Relaxed structures: amorphous SiO2/HfO2 with an oxide layer of 75% Bi and 25% Th

Each slab has the added oxide between SiO2 below and HfO2 above. Learned potentials melted, quenched and relaxed it. DFT then relaxed only its middle, for up to 12 steps.

A slab (Bi6Hf24O109Si24Th2), relaxed in r2SCAN:
165
Lattice="10.5 0 0 0 10.5 0 0 0 30" pbc="T T F"
O 4.05 3.231 5.397
O 6.595 4.036 5.47
O 1.349 4.02 5.65
O 7.47 6.649 5.66
O 6.12 1.372 5.807
O 5.039 7.69 5.815
O 3.249 5.728 5.88
Si 5.555 2.891 5.982
O 6.96 9.418 6.017
Si 2.902 4.169 6.13
O 9.084 4.483 6.069
Si 7.578 5.099 6.234
Si 6.583 7.89 6.297
O 8.576 0.774 6.489
Si 0.034 3.964 6.634
Si 3.808 7.034 6.644
Si 7.029 0.372 6.743
O 2.605 8.134 6.754
O 0.008 2.388 7.022
O 0.534 10.145 6.986
Si 9.966 0.881 7.299
O 5.448 2.96 7.588
Si 1.488 8.949 7.64
O 2.979 3.756 7.721
O 0.316 5.029 7.826
O 6.995 5.216 7.77
O 6.71 7.757 7.921
O 4.504 6.445 8.018
O 0.514 7.755 8.196
O 6.599 0.377 8.367
Si 4.164 3.02 8.545
Si 6.077 6.374 8.488
O 2.411 9.719 8.725
O 9.461 0.794 8.828
Si 0.559 6.25 8.837
O 3.743 1.508 8.954
O 9.553 6.199 9.659
Si 3.015 0.32 9.796
Si 6.099 0.549 9.875
O 1.454 1.274 9.851
O 4.205 3.886 9.94
O 1.718 5.882 9.874
O 6.668 6.282 10.003
Si 0.006 0.649 10.09
O 6.23 2.175 10.193
O 4.724 10.303 10.2
Si 8.203 5.811 10.471
O 0.211 9.567 10.554
O 8.066 4.167 10.664
O 7.257 10.48 10.943
Si 6.906 3.195 11.251
O 2.666 10.256 11.348
O 9.668 1.277 11.357
Si 2.021 6.147 11.445
Si 4.201 4.194 11.526
O 1.885 7.729 11.631
Si 1.441 9.263 11.568
O 3.565 5.692 11.735
Si 8.241 0.803 11.961
O 5.773 4.114 11.969
O 8.343 6.42 11.973
O 7.543 2.218 12.406
O 1.067 5.367 12.522
O 3.362 3.285 12.605
O 0.923 9.571 13.08
Bi 6.95 8.742 13.162
O 8.434 10.307 13.226
Th 9.082 5.623 13.889
Bi 4.192 1.623 14.219
Bi 2.154 4.438 14.249
Si 0.998 8.658 14.405
Bi 0.039 1.26 14.515
O 0.108 7.313 14.511
O 5.871 9.929 14.504
O 0.072 3.968 14.637
O 7.978 7.553 14.596
O 2.524 8.204 14.71
O 2.142 2.172 14.84
O 5.171 3.299 15.108
O 7.902 3.739 15.249
O 0.208 9.717 15.414
Si 6.544 3.187 15.993
O 4.026 0.821 16.317
O 9.261 5.799 16.256
Si 2.924 7.749 16.261
O 6.68 1.577 16.42
O 9.989 1.819 16.414
Hf 5.571 9.895 16.443
O 2.614 6.173 16.55
Th 9.297 7.999 16.523
O 4.428 8.303 16.507
Hf 9.761 3.804 16.631
O 7.312 8.84 16.984
O 1.89 8.685 17.12
O 6.51 4.021 17.445
O 1.038 4.082 17.384
Bi 2.418 1.652 17.581
Hf 2.122 5.317 18.536
Bi 7.347 1.561 18.552
O 3.325 3.44 18.563
O 8.922 3.768 18.557
O 5.932 10.282 18.568
O 0.817 6.945 18.711
O 8.655 7.012 18.683
O 6.181 6.92 18.831
O 8.746 10.181 18.754
Hf 7.303 5.232 18.913
O 3.412 6.981 18.868
O 3.094 10.44 18.865
Hf 2.146 8.578 19.102
Hf 7.232 8.666 19.16
O 0.459 1.696 19.742
O 5.683 1.84 19.985
O 0.654 4.962 20.132
O 5.837 4.863 20.197
Hf 9.967 6.882 20.244
O 0.53 8.899 20.248
Hf 4.57 0.022 20.272
Hf 9.895 0.086 20.328
Hf 4.372 3.367 20.318
Hf 9.965 3.375 20.288
Hf 4.748 6.859 20.318
O 5.768 8.741 20.548
O 3.326 5.186 20.705
O 8.568 5.234 20.681
O 8.6 1.71 20.791
O 8.543 8.572 20.781
O 3.324 8.675 20.795
O 3.339 1.67 20.861
O 4.482 3.427 22.421
O 9.731 3.429 22.415
O 4.479 6.926 22.414
O 9.729 6.927 22.409
O 4.484 10.431 22.42
O 9.733 10.432 22.413
O 1.952 3.428 22.615
O 7.201 3.426 22.613
O 1.948 6.928 22.603
O 7.199 6.927 22.603
O 1.954 10.431 22.614
O 7.201 10.427 22.611
Hf 3.068 1.68 22.905
Hf 8.317 1.677 22.898
Hf 3.065 5.18 22.898
Hf 8.315 5.178 22.892
Hf 3.065 8.677 22.896
Hf 8.315 8.677 22.89
Hf 0.476 3.428 24.003
Hf 5.729 3.426 24.006
Hf 0.476 6.928 23.995
Hf 5.729 6.925 23.998
Hf 0.479 10.427 24.001
Hf 5.73 10.425 24.005
O 1.622 1.679 24.428
O 4.431 1.681 24.384
O 6.874 1.674 24.424
O 9.68 1.68 24.375
O 1.621 5.181 24.422
O 4.43 5.181 24.376
O 6.873 5.178 24.42
O 9.678 5.183 24.371
O 1.623 8.675 24.42
O 4.431 8.676 24.37
O 6.875 8.673 24.42
O 9.681 8.679 24.366

A slab (Bi6Hf24O109Si24Th2), relaxed in r2SCAN:
165
Lattice="10.5 0 0 0 10.5 0 0 0 30" pbc="T T F"
O 5.556 5.339 5.458
O 2.915 6.08 5.485
O 3.831 10.454 5.497
O 4.749 7.971 5.578
O 6.627 9.704 5.601
O 1.243 9.675 5.732
O 7.293 3.114 6.01
Si 4.431 6.442 5.963
O 9.223 9.119 6
Si 5.069 9.499 6.037
O 1.045 4.351 6.119
O 0.517 7.113 6.117
Si 2.395 0.167 6.295
O 1.891 1.73 6.35
O 9.864 2.401 6.421
Si 1.555 5.878 6.374
Si 6.113 4.17 6.456
Si 0.204 8.68 6.508
Si 7.862 9.688 6.678
Si 0.844 2.901 6.855
O 4.822 3.277 6.928
Si 8.362 2.306 6.987
O 8.015 0.734 7.166
O 4.457 6.346 7.577
O 5.171 9.845 7.636
O 6.718 4.893 7.795
O 2.683 10.059 7.782
O 7.599 8.615 7.893
O 1.917 5.953 7.955
O 0.293 8.938 8.115
Si 4.509 2.993 8.508
O 8.348 3.036 8.458
O 0.941 3.118 8.468
Si 3.371 5.82 8.64
Si 4.021 10.445 8.618
O 3.85 1.557 8.707
Si 7.117 3.914 9.039
O 3.652 4.265 9.057
O 5.884 2.927 9.362
Si 7.767 9.207 9.509
Si 0.153 8.288 9.638
O 7.794 0.336 9.874
Si 0.677 2.799 10.018
O 3.371 6.637 9.996
O 0.232 6.728 10.149
O 9.175 8.699 10.079
O 10.176 1.532 10.215
O 7.425 4.915 10.238
O 4.116 10.015 10.159
O 0.005 4.159 10.516
O 6.668 8.537 10.472
O 1.291 9.055 10.496
Si 8.722 1.249 10.899
O 2.013 2.527 10.879
O 8.174 2.75 11.347
Si 0.068 5.561 11.299
Si 3.728 6.456 11.538
Si 4.117 0.082 11.703
Si 7.947 4.375 11.676
O 5.213 6.972 11.831
O 4.409 1.64 12.031
Si 6.099 8.34 11.977
Si 1.778 8.864 12.02
O 9.11 5.47 12.056
O 2.797 7.579 12.249
O 8.851 0.439 12.298
O 3.815 5.013 12.284
O 1.203 5.552 12.43
O 5.266 9.677 12.395
O 2.661 10.2 12.364
Bi 2.919 3.052 12.658
O 6.88 4.428 12.849
O 0.69 8.464 13.1
O 6.925 7.892 13.252
Bi 10.242 1.012 13.816
Bi 6.776 2.09 13.922
Hf 1.682 6.779 14.172
Th 5.491 5.623 14.283
Bi 8.826 7.652 14.33
O 8.988 2.597 14.529
O 5.385 3.444 14.791
O 10.377 6.012 14.807
O 3.651 7.429 14.774
O 9.697 10.054 15.085
O 7.394 6.178 15.261
O 2.354 5.199 15.392
O 6.674 0.654 15.494
O 1.353 8.091 15.692
O 1.707 2.413 15.757
Th 0.22 4.109 15.945
O 4.12 0.256 16.226
Hf 3.22 8.836 16.186
O 8.535 8.172 16.444
Si 5.74 0.033 16.642
O 5.16 5.911 16.604
O 5.747 8.876 16.808
Hf 10.369 9.191 16.841
O 1.772 10.135 17.032
Hf 6.943 7.079 17.094
Hf 2.564 1.421 17.218
Hf 3.163 5.878 17.211
Bi 7.48 3.384 17.414
O 9.578 2.918 17.48
O 3.266 7.727 17.746
O 8.494 5.489 17.798
O 1.11 5.177 17.873
O 5.936 0.792 18.036
O 9.745 10.45 18.21
O 10.393 7.813 18.339
O 3.827 2.25 18.638
O 1.271 1.979 18.681
O 6.281 4.038 18.978
O 3.586 5.133 18.988
O 6.385 6.916 19.001
Hf 10.005 5.691 19.113
Hf 9.773 1.862 19.321
O 7.746 2.074 19.27
Hf 5.706 1.938 19.739
O 7.643 9.13 19.652
Hf 9.558 8.992 19.844
Bi 2.453 3.39 19.938
Hf 5.331 5.453 20.024
O 10.013 3.857 20.105
Hf 5.799 8.828 20.111
O 4.965 0.133 20.459
O 9.9 0.308 20.622
O 9.633 7.048 20.551
O 4.604 7.285 20.619
O 4.632 3.54 20.66
O 0.736 1.93 22.19
O 5.986 1.93 22.188
O 0.738 5.431 22.192
O 5.987 5.432 22.19
O 0.741 8.925 22.195
O 5.988 8.928 22.191
O 3.46 1.938 22.384
O 8.709 1.929 22.382
O 3.458 5.441 22.386
O 8.71 5.433 22.386
O 3.46 8.936 22.385
O 8.712 8.93 22.385
Hf 4.575 0.186 22.671
Hf 9.826 0.181 22.673
Hf 4.575 3.689 22.672
Hf 9.825 3.681 22.672
Hf 4.577 7.187 22.674
Hf 9.829 7.182 22.677
Hf 1.989 1.937 23.774
Hf 7.237 1.929 23.772
Hf 1.989 5.437 23.778
Hf 7.24 5.431 23.775
Hf 1.992 8.934 23.779
Hf 7.241 8.93 23.775
O 0.694 0.186 24.147
O 5.942 0.184 24.146
O 0.693 3.687 24.148
O 5.943 3.685 24.146
O 5.948 7.182 24.148
O 3.136 0.188 24.196
O 8.385 0.18 24.197
O 3.136 3.688 24.198
O 8.385 3.679 24.196
O 0.698 7.181 24.153
O 3.141 7.189 24.205
O 8.39 7.182 24.203

A slab (Bi6Hf24O109Si24Th2), relaxed in r2SCAN:
165
Lattice="10.5 0 0 0 10.5 0 0 0 29" pbc="T T F"
O 7.792 6.409 5.024
O 9.318 0.576 5.137
O 5.131 6.697 5.132
O 4.4 3.028 5.214
O 6.5 4.325 5.177
O 0.735 9.336 5.161
O 9.634 3.344 5.308
O 1.735 3.892 5.399
O 2.828 7.731 5.421
O 7.236 1.981 5.463
O 10.344 5.91 5.515
Si 6.416 5.857 5.598
Si 8.843 1.992 5.798
Si 5.953 2.95 5.779
O 9.013 8.357 5.777
Si 0.259 4.372 5.918
Si 9.833 9.723 5.874
Si 9.035 6.769 5.979
Si 2.049 9.017 6.019
Si 3.193 3.701 6.127
O 2.794 10.474 6.126
Si 3.943 6.858 6.234
O 3.531 5.275 6.608
O 3.059 2.506 7.249
O 6.294 5.914 7.228
O 9.304 1.963 7.367
O 5.747 2.725 7.368
Si 2.815 0.906 7.479
O 0.318 4.396 7.546
O 4.352 7.884 7.471
O 1.593 8.544 7.501
O 9.842 10.011 7.474
O 8.743 6.346 7.552
Si 10.226 0.905 8.201
O 1.346 0.961 8.17
Si 7.461 5.685 8.33
O 3.918 0.04 8.364
O 7.516 4.09 8.647
O 1.508 6.453 8.69
Si 4.165 8.938 8.74
Si 6.268 3.07 8.84
Si 1.057 4.943 8.864
Si 1.505 8.008 8.995
O 2.456 4.215 9.225
O 5.057 3.808 9.582
O 6.983 6.432 9.696
O 2.865 8.564 9.68
O 5.405 8.573 9.724
O 9.827 0.944 9.766
O 6.629 1.799 9.754
O 4.269 6.185 9.903
Si 3.785 4.636 10.047
O 0.299 8.387 10.009
O 0.019 4.895 10.081
Si 5.615 7.059 10.358
Si 10.235 1.531 11.217
O 4.396 1.563 11.174
Si 5.998 1.657 11.268
O 1.332 1.759 11.329
O 9.498 2.974 11.409
O 3.45 4.301 11.588
Si 10.173 4.414 11.567
Si 0.446 8.322 11.624
O 5.607 6.993 11.969
O 6.675 0.456 12.119
O 6.609 2.904 12.19
O 1.201 6.978 12.191
O 9.122 5.408 12.299
O 1.268 9.575 12.261
O 9.561 0.769 12.488
Bi 2.866 0.983 12.492
O 9.588 8.326 12.517
O 0.948 4.436 12.596
Si 2.562 4.284 12.934
Bi 3.41 7.452 12.874
Bi 7.13 4.893 13.176
Hf 7.688 1.457 13.51
O 2.692 2.871 13.729
O 3.165 5.55 13.78
Hf 10.269 6.506 13.899
Hf 10.29 9.822 13.871
O 8.221 3.389 14.22
O 8.371 6.336 14.647
O 8.59 0.024 14.717
O 1.4 0.304 14.71
O 0.369 8.151 14.799
O 6.23 1.53 14.885
O 3.189 7.903 14.957
O 0.787 5.399 15.186
O 4.281 0.012 15.848
O 9.934 2.106 15.955
O 6.376 4.947 15.977
Hf 2.501 9.684 15.995
Th 1.664 2.571 16.08
Bi 6.89 7.037 16.085
Si 5.55 0.964 16.23
Bi 8.771 3.991 16.275
Hf 2.453 6.341 16.288
O 3.121 4.356 16.367
Hf 8.656 0.511 16.784
O 6.66 0.087 17.05
O 9.599 9.285 17.054
O 4.903 2.169 17.201
O 1.992 8.239 17.212
O 1.983 0.662 17.365
O 7.732 2.535 17.39
Hf 4.942 4.284 17.388
O 4.353 6.42 17.379
O 8.259 6.8 17.582
O 1.052 6.096 17.825
O 1.097 3.034 18.119
Hf 0.189 8.134 18.268
O 9.374 0.929 18.591
O 6.226 4.968 18.817
O 8.981 4.394 19.08
O 3.584 4.546 19.1
Hf 0.973 1.044 19.282
Hf 8.314 2.501 19.34
O 0.822 9.604 19.334
Bi 4.709 0.848 19.426
Hf 7.971 6.117 19.448
Th 1.26 4.774 19.545
Hf 4.562 6.312 19.508
O 9.805 7.105 19.859
O 2.886 1.787 19.962
O 6.377 2.061 19.973
O 2.871 7.105 20.032
O 6.354 7.281 20.006
O 10.199 2.449 20.182
O 1.172 0.756 21.668
O 4.67 0.757 21.668
O 8.171 0.758 21.669
O 1.172 6.008 21.66
O 4.673 6.009 21.66
O 8.174 6.009 21.661
O 1.173 3.283 21.858
O 4.669 3.283 21.855
O 8.171 3.285 21.857
O 1.172 8.535 21.858
O 4.677 8.536 21.857
O 8.175 8.538 21.854
Hf 6.42 2.169 22.147
Hf 9.921 2.168 22.149
Hf 2.924 7.42 22.14
Hf 6.425 7.42 22.141
Hf 9.923 7.42 22.143
Hf 2.921 2.166 22.15
Hf 1.173 4.756 23.245
Hf 4.671 4.756 23.243
Hf 8.172 4.757 23.245
Hf 1.173 10.003 23.252
Hf 4.675 10.004 23.251
Hf 8.174 10.004 23.251
O 2.92 0.797 23.626
O 6.418 0.801 23.624
O 9.924 0.799 23.624
O 2.921 6.049 23.613
O 9.925 6.05 23.617
O 6.423 6.052 23.615
O 2.923 3.607 23.675
O 6.42 3.611 23.669
O 9.921 3.609 23.672
O 2.925 8.854 23.671
O 6.427 8.857 23.673
O 9.921 8.855 23.675

A slab (Bi6Hf24O109Si24Th2), relaxed in r2SCAN:
165
Lattice="10.5 0 0 0 10.5 0 0 0 30" pbc="T T F"
O 3.676 7.601 5.409
O 3.082 10.198 5.542
O 5.307 5.463 5.624
O 2.122 2.226 5.705
O 2.661 4.949 5.699
O 0.123 4.007 5.9
O 5.762 9.239 5.915
Si 3.829 6.07 6.006
O 0.396 0.261 6.133
O 7.292 7.121 6.149
Si 4.127 9.036 6.088
O 7.866 4.524 6.157
O 8.358 9.813 6.212
Si 1.979 0.696 6.281
O 8.884 2.026 6.258
Si 1.704 3.715 6.262
Si 6.698 5.622 6.505
Si 9.169 3.607 6.583
Si 7.172 8.71 6.581
Si 9.377 0.523 6.711
O 3.804 6.419 7.589
O 4.008 9.13 7.704
O 2.336 0.606 7.876
O 1.901 3.538 7.865
O 6.119 5.39 8.056
O 9.402 3.874 8.168
O 7.287 8.563 8.215
O 9.405 0.626 8.338
O 8.967 6.445 8.452
Si 3.455 10.267 8.7
Si 4.685 5.792 8.78
Si 9.754 5.168 9.073
O 0.86 5.498 9.125
Si 8.414 7.812 9.126
O 4.608 0.813 9.223
Si 2.029 4.327 9.279
O 3.604 4.73 9.422
Si 8.815 0.068 9.692
O 7.225 0.268 9.651
O 9.344 9.013 9.694
O 2.763 9.503 9.948
O 5.123 6.736 9.99
Si 5.866 0.929 10.244
O 7.735 7.221 10.501
O 6.108 2.457 10.604
O 1.596 3.477 10.602
O 9.264 5.142 10.651
O 9.417 0.935 10.915
O 3.036 7.231 11.386
Si 2.524 8.768 11.36
Si 4.585 6.746 11.52
O 5.616 0.026 11.565
Si 8.54 6.338 11.592
O 0.986 8.775 11.756
Bi 7.537 3.247 11.984
O 4.726 5.269 12.139
Si 1.823 3.026 12.156
O 5.39 7.938 12.288
Si 9.952 1.028 12.445
O 0.98 1.629 12.41
O 3.426 2.893 12.369
O 9.439 7.393 12.402
O 3.357 9.593 12.501
Si 4.986 9.496 12.598
O 7.715 5.515 12.694
Si 10.43 8.542 12.954
Si 4.467 3.949 13.084
O 9.797 10.047 13.11
O 1.265 4.134 13.229
O 8.961 1.966 13.325
O 5.937 3.256 13.39
O 5.386 9.889 14.089
O 3.796 4.4 14.44
O 0.443 8.133 14.399
O 3.252 7.353 14.668
Si 0.957 4.34 14.841
O 10.108 5.288 14.841
Bi 7.848 5.344 15.102
O 6.098 6.504 15.175
Bi 6.79 8.713 15.304
Bi 3.15 9.247 15.277
O 0.955 2.937 15.658
Bi 9.684 1.24 15.78
O 7.852 0.159 15.92
Bi 6.363 1.958 15.881
O 1.741 5.342 15.943
Hf 0.246 6.97 16.047
O 8.727 7.13 16.038
Th 4.167 5.827 16.071
O 8.322 2.883 16.209
O 5.012 8.74 16.508
O 5.349 3.734 16.569
O 1.634 8.532 16.593
O 10.102 1.766 17.945
Th 1.597 3.227 18.006
O 0.021 7.073 17.981
O 6.716 1.906 18.085
O 3.525 1.98 18.119
O 10.136 4.439 18.216
O 3.499 4.622 18.219
O 3.417 7.201 18.181
O 6.811 7.218 18.256
O 6.918 4.463 18.443
O 10.294 9.588 18.364
O 3.346 9.748 18.419
O 6.905 9.68 18.363
Hf 8.528 3.195 18.545
Hf 5.108 3.274 18.601
Hf 8.556 8.424 18.606
Hf 1.675 8.49 18.629
Hf 5.124 8.488 18.619
Hf 6.812 0.598 19.811
Hf 10.31 0.554 19.763
Hf 3.343 0.695 19.789
O 1.52 1.72 19.752
Hf 10.393 5.766 19.774
Hf 3.353 5.895 19.83
Hf 6.862 5.893 19.834
O 8.557 1.749 19.967
O 1.588 7.018 20.037
O 8.702 7.001 19.971
O 5.123 1.78 20.075
O 1.593 4.502 20.143
O 5.092 7.026 20.089
O 5.078 4.516 20.269
O 8.655 4.471 20.277
O 8.577 9.693 20.254
O 1.558 9.778 20.277
O 5.129 9.758 20.262
O 3.349 0.388 21.925
O 6.849 0.391 21.92
O 10.339 0.39 21.922
O 3.35 5.64 21.93
O 6.853 5.643 21.931
O 10.342 5.641 21.933
O 3.353 3.111 22.119
O 6.85 3.114 22.124
O 10.348 3.115 22.121
O 3.352 8.361 22.121
O 6.854 8.361 22.124
O 10.351 8.361 22.121
Hf 1.601 4.228 22.41
Hf 5.102 4.227 22.412
Hf 8.599 4.231 22.415
Hf 1.6 9.476 22.407
Hf 5.104 9.475 22.405
Hf 8.601 9.477 22.405
Hf 3.351 1.638 23.508
Hf 6.849 1.637 23.508
Hf 10.347 1.64 23.507
Hf 3.352 6.891 23.513
Hf 6.853 6.89 23.518
Hf 10.35 6.891 23.517
O 1.593 0.343 23.878
O 5.103 0.341 23.878
O 8.596 0.344 23.879
O 1.602 2.784 23.931
O 5.098 2.783 23.938
O 8.599 2.786 23.938
O 1.602 5.594 23.885
O 5.101 5.593 23.887
O 8.598 5.594 23.895
O 1.601 8.037 23.936
O 5.102 8.035 23.936
O 8.604 8.039 23.94

A slab (Bi6Hf24O109Si24Th2), relaxed in r2SCAN:
165
Lattice="10.5 0 0 0 10.5 0 0 0 30" pbc="T T F"
O 2.317 4.683 5.402
O 4.77 3.497 5.596
O 10.159 4.002 5.565
O 4.715 6.122 5.673
O 7.372 3.883 5.955
Si 3.841 4.795 5.995
O 1.594 2.268 6.176
Si 1.159 3.825 6.191
O 6.919 7.622 6.207
O 6.469 1.469 6.428
O 2.811 0.039 6.548
Si 6.066 3.047 6.479
Si 8.874 3.632 6.516
O 8.157 9.908 6.549
Si 5.41 7.195 6.683
O 8.982 2.022 6.81
O 4.389 8.449 6.751
O 9.612 7.793 6.963
Si 7.846 0.887 7.105
Si 8.081 8.376 7.09
Si 2.26 1.358 7.325
Si 3.17 9.232 7.442
O 3.602 4.779 7.594
O 1.856 8.238 7.608
O 1.033 4.197 7.778
O 8.996 4.578 7.839
O 3.384 2.216 8.137
O 5.712 3.369 8.051
Si 0.318 7.854 8.084
O 5.585 6.609 8.198
O 1.217 0.791 8.428
Si 4.162 3.597 8.536
O 7.567 8.204 8.65
O 7.768 0.681 8.691
Si 10.361 4.846 8.692
O 3.718 9.927 8.818
O 0.245 6.421 8.857
O 10.392 9.069 9.06
Si 6.355 7.455 9.373
Si 0.516 10.461 9.591
O 4.095 3.913 10.1
O 5.506 8.628 10.075
O 10.327 4.187 10.19
Si 4.193 9.514 10.303
O 9.844 0.762 10.437
O 6.885 6.583 10.597
Bi 7.636 1.053 10.718
O 8.001 3.112 10.93
O 4.522 0.416 11.029
O 1.369 10.349 10.954
Si 9.232 4.001 11.424
O 3.303 8.619 11.352
Bi 2.778 3.735 11.743
O 8.793 5.487 11.859
Si 0.099 0.396 12.026
Si 7.485 6.372 12.075
Si 4.617 0.889 12.586
O 9.059 0.89 12.624
O 1.031 1.528 12.778
O 3.867 2.282 12.812
O 9.869 3.476 12.835
O 6.179 1.003 12.893
O 6.331 5.652 12.944
O 7.978 7.678 12.921
Si 3.409 8.637 12.965
O 0.059 9.55 12.953
O 3.74 5.114 13.052
O 4.597 7.63 13.416
O 3.909 10.146 13.487
Si 4.924 6.039 13.626
Si 0.435 2.675 13.771
O 2.092 8.305 13.826
O 1.664 3.654 14.053
Si 0.654 8.945 14.302
Th 7.816 1.262 14.402
Si 8.447 7.919 14.466
O 10.08 7.774 14.719
O 8.094 9.454 14.903
O 10.265 2.065 15.143
O 5.01 5.795 15.234
Bi 3.444 3.629 15.275
O 5.467 1.017 15.538
O 7.245 3.133 15.546
O 7.671 6.953 15.516
O 0.853 10.015 15.546
Th 4.011 10.061 16.229
O 2.319 4.932 16.38
O 2.926 8.193 16.425
O 2.523 1.866 16.481
Hf 5.995 6.761 16.724
O 7.994 0.864 16.783
O 5.874 8.729 16.829
Hf 0.629 1.094 16.858
Hf 6.361 2.215 17.018
Hf 2.349 6.575 17.334
Bi 8.134 9.372 17.27
O 4.712 3.254 17.513
Bi 9.169 4.559 17.479
O 10.453 2.832 17.988
O 0.292 6.305 18.003
O 4.37 6.429 18.004
O 5.222 0.615 18.14
O 2.276 0.276 18.228
O 7.464 3.313 18.327
O 7.241 6.418 18.266
O 10.168 10.449 18.395
Hf 3.44 2.102 18.477
O 2.241 3.363 19.251
O 2.252 7.075 19.329
O 7.64 10.182 19.376
O 9.191 4.737 19.696
Hf 0.377 6.775 19.945
Hf 0.446 3.204 20
O 9.168 7.9 20.05
O 4.003 9.008 19.967
Hf 5.642 10.392 19.978
Bi 4.15 6.855 20.144
O 3.865 1.082 20.242
Hf 7.548 6.792 20.195
Hf 2.361 10.215 20.192
Hf 9.465 10.425 20.217
Hf 7.581 3.23 20.29
O 9.159 1.937 20.371
O 1.013 1.265 20.705
O 6.325 8.305 20.682
O 0.931 8.796 20.728
O 6.401 1.645 20.753
O 0.933 5.049 20.815
O 6.602 5.023 20.771
O 2.525 3.278 22.4
O 7.775 3.275 22.404
O 2.52 6.785 22.398
O 7.772 6.774 22.402
O 2.527 10.276 22.396
O 7.778 10.269 22.404
O -0.001 3.278 22.592
O 5.252 3.276 22.598
O 5.247 6.776 22.595
O 10.496 6.779 22.592
O 0.001 10.277 22.591
O 5.252 10.276 22.597
Hf 1.117 1.527 22.881
Hf 6.367 1.525 22.89
Hf 1.113 5.03 22.883
Hf 6.364 5.028 22.888
Hf 1.116 8.528 22.88
Hf 6.365 8.526 22.888
Hf 3.78 3.275 23.985
Hf 9.032 3.275 23.985
Hf 3.777 6.778 23.983
Hf 9.03 6.776 23.984
Hf 3.78 10.275 23.982
Hf 9.035 10.273 23.984
O 2.488 1.529 24.353
O 4.928 1.525 24.41
O 7.741 1.528 24.359
O 10.181 1.525 24.405
O 2.485 5.032 24.354
O 4.925 5.027 24.41
O 7.738 5.028 24.358
O 10.178 5.027 24.407
O 2.487 8.532 24.354
O 4.928 8.524 24.41
O 7.738 8.525 24.36
O 10.18 8.527 24.407
